Relaxed surfaces of Ba8As3Te3 (R3)

Miller indices refer to the conventional cell with roughly a = 14.5 Å, c = 8.9 Å. A slab's termination, or an adsorbate's site, needn't be the most stable one. Unless it was free, the lattice is the bulk crystal's, which may come from another functional.

A (21-31) slab with N added as an adsorbate (As6Ba16NTe6, net moment 0.4 μB), relaxed in RPBE with the first 16 atoms held:
29
Lattice="9.0172 0 0 -0.0507 14.7766 0 0 0 23.8412" pbc="T T F"
Ba 6.099 0.095 7.027
Ba 1.704 7.179 6.973
Te 8.261 9.081 8.074
Ba 2.145 1.234 8.301
As 3.784 13.24 8.293
Ba 6.593 5.949 8.382
As 5.142 2.732 8.551
As 0.627 4.78 8.571
Te 3.733 8.301 9.424
Te 8.237 13.868 9.459
Ba 1.883 11.22 9.938
Ba 6.228 11.079 10.122
Ba 7.83 2.895 10.438
Ba 3.314 4.661 10.378
Ba 4.811 14.646 10.904
Ba 0.245 7.487 11.05
As 6.737 5.452 12.086
Te 2.172 1.957 12.199
As 3.729 11.622 12.544
As 8.197 10.556 12.686
Ba 0.382 13.724 12.706
Ba 5.148 8.466 12.792
Te 6.906 1.008 13.859
Te 2.386 6.41 13.86
Ba 4.773 3.777 14.033
Ba 8.919 4.039 14.109
N 4.16 10.517 14.131
Ba 1.791 9.912 14.609
Ba 5.957 12.115 14.665
